Relaxed structures: NaBeP

Films of NaBeP with (11-20) faces were cut to different thicknesses. Each has the bulk's composition, and bare surfaces. Indices refer to the conventional cell of the ordered crystal (P63/mmc). The in-plane lattice was held at the bulk's, and all atoms relaxed.

NaBeP (P63/mmc), relaxed in HSE06 (our DFT code):
{"group": "P6_3/mmc", "cell": {"a": 3.669, "c": 8.786}, "sites": [["Be", "2c", "1/3", "2/3", 0.25], ["Na", "2a", 0, 0, 0], ["P", "2d", "1/3", "2/3", 0.75]]}

NaBeP (P63/mmc), relaxed in SOGGA (VASP):
{"group": "P6_3/mmc", "cell": {"a": 3.663, "c": 8.632}, "sites": [["Be", "2c", "1/3", "2/3", 0.25], ["Na", "2a", 0, 0, 0], ["P", "2d", "1/3", "2/3", 0.75]]}

The (11-20) surface of NaBeP (P63/mmc), 3.7 Å film, relaxed in HSE06 (our DFT code):
12
Lattice="8.7823 0 0 0 6.3551 0 0 0 14.8328" pbc="T T F"
Na 0 3.178 5.741
Na 4.391 3.178 5.741
P 2.196 1.595 6.248
P 6.587 4.76 6.248
Be 6.587 0.153 7.198
Be 2.196 6.202 7.198
Be 2.196 3.025 7.635
Be 6.587 3.33 7.635
P 6.587 1.583 8.584
P 2.196 4.773 8.584
Na 0 0 9.092
Na 4.391 0 9.092

The (11-20) surface of NaBeP (P63/mmc), 3.7 Å film, relaxed in PBEsol (our DFT code):
12
Lattice="8.7059 0 0 0 6.349 0 0 0 14.8328" pbc="T T F"
Na 0 3.174 6.002
Na 4.353 3.174 6.002
P 2.176 1.381 6.278
P 6.529 4.968 6.278
Be 6.529 0.415 7.126
Be 2.176 5.934 7.126
Be 2.176 2.76 7.707
Be 6.529 3.589 7.707
P 6.529 1.794 8.554
P 2.176 4.555 8.554
Na 0 0 8.831
Na 4.353 0 8.831

The (11-20) surface of NaBeP (P63/mmc), 3.7 Å film, relaxed in r2SCAN (our DFT code):
12
Lattice="8.7362 0 0 0 6.3704 0 0 0 14.8328" pbc="T T F"
Na 0 3.185 5.955
Na 4.368 3.185 5.955
P 2.184 1.416 6.288
P 6.552 4.954 6.288
Be 6.552 0.376 7.134
Be 2.184 5.995 7.134
Be 2.184 2.81 7.699
Be 6.552 3.561 7.699
P 6.552 1.769 8.545
P 2.184 4.602 8.545
Na 0 0 8.878
Na 4.368 0 8.878

The (11-20) surface of NaBeP (P63/mmc), 3.7 Å film, relaxed in SOGGA (VASP):
12
Lattice="8.6329 0 0 0 6.3445 0 0 0 14.8328" pbc="T T F"
Na 0 3.172 6.119
Na 4.316 3.172 6.119
P 2.158 1.269 6.29
P 6.475 5.075 6.29
Be 6.475 0.548 7.094
Be 2.158 5.797 7.094
Be 2.158 2.624 7.739
Be 6.475 3.72 7.739
P 6.475 1.903 8.543
P 2.158 4.441 8.543
Na 0 0 8.714
Na 4.316 0 8.714

The (11-20) surface of NaBeP (P63/mmc), 5.5 Å film, relaxed in HSE06 (our DFT code):
18
Lattice="8.7823 0 0 0 6.3551 0 0 0 16.6656" pbc="T T F"
Na 0 3.178 6.303
Na 4.391 3.178 6.303
P 2.196 1.298 6.359
P 6.587 5.057 6.359
Be 6.587 0.556 6.976
Be 2.196 5.799 6.976
Na 0 0 8.333
Na 4.391 0 8.333
Be 2.196 2.01 8.333
P 6.587 2.082 8.333
P 2.196 4.273 8.333
Be 6.587 4.345 8.333
Be 6.587 0.556 9.689
Be 2.196 5.799 9.689
P 2.196 1.298 10.307
P 6.587 5.057 10.307
Na 0 3.178 10.363
Na 4.391 3.178 10.363

The (11-20) surface of NaBeP (P63/mmc), 5.5 Å film, relaxed in PBEsol (our DFT code):
18
Lattice="8.7059 0 0 0 6.349 0 0 0 16.6656" pbc="T T F"
Na 0 3.174 6.324
Na 4.353 3.174 6.324
P 2.176 1.264 6.353
P 6.529 5.085 6.353
Be 6.529 0.592 6.987
Be 2.176 5.757 6.987
Na 0 0 8.333
Na 4.353 0 8.333
Be 2.176 1.962 8.333
P 6.529 2.135 8.333
P 2.176 4.214 8.333
Be 6.529 4.387 8.333
Be 6.529 0.592 9.678
Be 2.176 5.757 9.678
P 2.176 1.264 10.313
Na 0 3.174 10.341
Na 4.353 3.174 10.341
P 6.529 5.085 10.313

The (11-20) surface of NaBeP (P63/mmc), 5.5 Å film, relaxed in r2SCAN (our DFT code):
18
Lattice="8.7362 0 0 0 6.3704 0 0 0 16.6656" pbc="T T F"
Na 0 3.185 6.306
Na 4.368 3.185 6.306
P 2.184 1.277 6.361
P 6.552 5.093 6.361
Be 6.552 0.582 6.968
Be 2.184 5.789 6.968
Na 0 0 8.333
Na 4.368 0 8.333
Be 2.184 2 8.333
P 6.552 2.104 8.333
P 2.184 4.266 8.333
Be 6.552 4.371 8.333
Be 6.552 0.582 9.697
Be 2.184 5.789 9.697
P 2.184 1.277 10.305
P 6.552 5.093 10.305
Na 0 3.185 10.359
Na 4.368 3.185 10.359

The (11-20) surface of NaBeP (P63/mmc), 5.5 Å film, relaxed in SOGGA (VASP):
18
Lattice="8.6329 0 0 0 6.3445 0 0 0 16.6656" pbc="T T F"
P 2.158 1.242 6.346
Na 0 3.172 6.34
Na 4.316 3.172 6.34
P 6.475 5.103 6.346
Be 6.475 0.614 6.99
Be 2.158 5.73 6.99
Na 0 0 8.333
Na 4.316 0 8.333
Be 2.158 1.929 8.333
P 6.475 2.165 8.333
P 2.158 4.18 8.333
Be 6.475 4.415 8.333
Be 6.475 0.614 9.675
Be 2.158 5.73 9.675
P 2.158 1.242 10.319
Na 0 3.172 10.325
Na 4.316 3.172 10.325
P 6.475 5.103 10.319

The (11-20) surface of NaBeP (P63/mmc), 7.3 Å film, relaxed in HSE06 (our DFT code):
24
Lattice="8.7823 0 0 0 6.3551 0 0 0 18.4984" pbc="T T F"
Na 0 3.178 6.274
Na 4.391 3.178 6.274
P 2.196 1.274 6.356
P 6.587 5.081 6.356
Be 6.587 0.582 6.966
Be 2.196 5.773 6.966
Be 2.196 2.132 8.248
Be 6.587 4.223 8.248
P 6.587 2.067 8.342
P 2.196 4.288 8.342
Na 0 0 8.43
Na 4.391 0 8.43
Na 0 3.178 10.069
Na 4.391 3.178 10.069
P 2.196 1.111 10.156
P 6.587 5.244 10.156
Be 6.587 1.045 10.25
Be 2.196 5.31 10.25
Be 2.196 2.596 11.532
Be 6.587 3.759 11.532
P 6.587 1.903 12.142
P 2.196 4.452 12.142
Na 0 0 12.225
Na 4.391 0 12.225

The (11-20) surface of NaBeP (P63/mmc), 7.3 Å film, relaxed in PBEsol (our DFT code):
24
Lattice="8.7059 0 0 0 6.349 0 0 0 18.4984" pbc="T T F"
Na 0 3.174 6.302
Na 4.353 3.174 6.302
P 2.176 1.252 6.359
P 6.529 5.097 6.359
Be 6.529 0.614 6.958
Be 2.176 5.735 6.958
Be 2.176 2.104 8.256
P 6.529 2.096 8.34
Be 6.529 4.245 8.256
P 2.176 4.253 8.34
Na 0 0 8.426
Na 4.353 0 8.426
Na 0 3.174 10.072
Na 4.353 3.174 10.072
P 2.176 1.079 10.158
Be 6.529 1.07 10.243
Be 2.176 5.279 10.243
P 6.529 5.27 10.158
Be 2.176 2.561 11.54
Be 6.529 3.788 11.54
P 6.529 1.922 12.139
P 2.176 4.427 12.139
Na 0 0 12.197
Na 4.353 0 12.197

The (11-20) surface of NaBeP (P63/mmc), 7.3 Å film, relaxed in r2SCAN (our DFT code):
24
Lattice="8.7362 0 0 0 6.3704 0 0 0 18.4984" pbc="T T F"
Na 0 3.185 6.278
Na 4.368 3.185 6.278
P 2.184 1.257 6.365
P 6.552 5.114 6.365
Be 6.552 0.609 6.948
Be 2.184 5.761 6.948
Be 2.184 2.128 8.251
P 6.552 2.085 8.334
Be 6.552 4.243 8.251
P 2.184 4.285 8.334
Na 0 0 8.423
Na 4.368 0 8.423
Na 0 3.185 10.076
Na 4.368 3.185 10.076
P 2.184 1.1 10.165
Be 6.552 1.058 10.247
Be 2.184 5.313 10.247
P 6.552 5.27 10.165
Be 2.184 2.576 11.551
Be 6.552 3.795 11.551
P 6.552 1.929 12.134
P 2.184 4.442 12.134
Na 0 0 12.22
Na 4.368 0 12.22

The (11-20) surface of NaBeP (P63/mmc), 7.3 Å film, relaxed in SOGGA (VASP):
24
Lattice="8.6329 0 0 0 6.3445 0 0 0 18.4984" pbc="T T F"
Na 0 3.172 6.319
Na 4.316 3.172 6.319
P 2.158 1.239 6.351
P 6.475 5.105 6.351
Be 6.475 0.627 6.957
Be 2.158 5.717 6.957
Be 2.158 2.083 8.254
P 6.475 2.112 8.34
P 2.158 4.232 8.34
Be 6.475 4.262 8.254
Na 0 0 8.429
Na 4.316 0 8.429
Na 0 3.172 10.069
Na 4.316 3.172 10.069
P 2.158 1.06 10.158
Be 6.475 1.089 10.245
Be 2.158 5.255 10.245
P 6.475 5.284 10.158
Be 2.158 2.545 11.541
Be 6.475 3.799 11.541
P 6.475 1.933 12.147
P 2.158 4.411 12.147
Na 0 0 12.179
Na 4.316 0 12.179

The (11-20) surface of NaBeP (P63/mmc), 9.2 Å film, relaxed in HSE06 (our DFT code):
30
Lattice="8.7823 0 0 0 6.3551 0 0 0 20.3312" pbc="T T F"
Na 0 3.178 6.286
Na 4.391 3.178 6.286
P 2.196 1.257 6.359
P 6.587 5.098 6.359
Be 6.587 0.598 6.971
Be 2.196 5.757 6.971
Be 2.196 2.096 8.265
P 6.587 2.098 8.338
P 2.196 4.257 8.338
Be 6.587 4.259 8.265
Na 0 0 8.39
Na 4.391 0 8.39
Be 6.587 1 10.166
P 2.196 1.114 10.166
Na 0 3.178 10.166
Na 4.391 3.178 10.166
P 6.587 5.241 10.166
Be 2.196 5.355 10.166
Na 0 0 11.942
Na 4.391 0 11.942
P 6.587 2.098 11.994
P 2.196 4.257 11.994
Be 2.196 2.096 12.066
Be 6.587 4.259 12.066
Be 6.587 0.598 13.36
Be 2.196 5.757 13.36
P 2.196 1.257 13.972
Na 0 3.178 14.045
Na 4.391 3.178 14.045
P 6.587 5.098 13.972

The (11-20) surface of NaBeP (P63/mmc), 9.2 Å film, relaxed in PBEsol (our DFT code):
30
Lattice="8.7059 0 0 0 6.349 0 0 0 20.3312" pbc="T T F"
Na 0 3.174 6.308
Na 4.353 3.174 6.308
P 2.176 1.242 6.358
P 6.529 5.107 6.358
Be 6.529 0.619 6.97
Be 2.176 5.73 6.97
Be 2.176 2.074 8.269
P 6.529 2.12 8.34
P 2.176 4.229 8.34
Be 6.529 4.275 8.269
Na 0 0 8.397
Na 4.353 0 8.397
Be 6.529 1.017 10.166
P 2.176 1.096 10.166
Na 0 3.174 10.166
Na 4.353 3.174 10.166
Be 2.176 5.332 10.166
P 6.529 5.253 10.166
Na 0 0 11.935
Na 4.353 0 11.935
P 6.529 2.12 11.991
P 2.176 4.229 11.991
Be 2.176 2.074 12.062
Be 6.529 4.275 12.062
Be 6.529 0.619 13.362
Be 2.176 5.73 13.362
P 2.176 1.242 13.973
Na 0 3.174 14.024
Na 4.353 3.174 14.024
P 6.529 5.107 13.973

The (11-20) surface of NaBeP (P63/mmc), 9.2 Å film, relaxed in r2SCAN (our DFT code):
30
Lattice="8.7362 0 0 0 6.3704 0 0 0 20.3312" pbc="T T F"
Na 0 3.185 6.282
Na 4.368 3.185 6.282
P 2.184 1.244 6.36
P 6.552 5.127 6.36
Be 6.552 0.619 6.954
Be 2.184 5.752 6.954
Be 2.184 2.094 8.263
P 6.552 2.111 8.331
P 2.184 4.259 8.331
Be 6.552 4.277 8.263
Na 0 0 8.385
Na 4.368 0 8.385
Be 6.552 1.008 10.166
P 2.184 1.109 10.166
Na 0 3.185 10.166
Na 4.368 3.185 10.166
P 6.552 5.261 10.166
Be 2.184 5.362 10.166
Na 0 0 11.946
Na 4.368 0 11.946
P 6.552 2.111 12
P 2.184 4.259 12
Be 2.184 2.094 12.068
Be 6.552 4.277 12.068
Be 6.552 0.619 13.378
Be 2.184 5.752 13.378
P 2.184 1.244 13.971
Na 0 3.185 14.049
Na 4.368 3.185 14.049
P 6.552 5.127 13.971

The (11-20) surface of NaBeP (P63/mmc), 9.2 Å film, relaxed in SOGGA (VASP):
30
Lattice="8.6329 0 0 0 6.3445 0 0 0 20.3312" pbc="T T F"
P 2.158 1.232 6.349
Na 0 3.172 6.324
Na 4.316 3.172 6.324
P 6.475 5.112 6.349
Be 6.475 0.629 6.969
Be 2.158 5.716 6.969
Be 2.158 2.057 8.265
P 6.475 2.133 8.34
P 2.158 4.211 8.34
Be 6.475 4.288 8.265
Na 0 0 8.404
Na 4.316 0 8.404
Be 6.475 1.028 10.166
P 2.158 1.084 10.166
Na 0 3.172 10.166
Na 4.316 3.172 10.166
Be 2.158 5.316 10.166
P 6.475 5.26 10.166
Na 0 0 11.927
Na 4.316 0 11.927
P 6.475 2.133 11.991
P 2.158 4.211 11.991
Be 2.158 2.057 12.066
Be 6.475 4.288 12.066
Be 6.475 0.629 13.362
Be 2.158 5.716 13.362
P 2.158 1.232 13.982
Na 0 3.172 14.007
Na 4.316 3.172 14.007
P 6.475 5.112 13.982
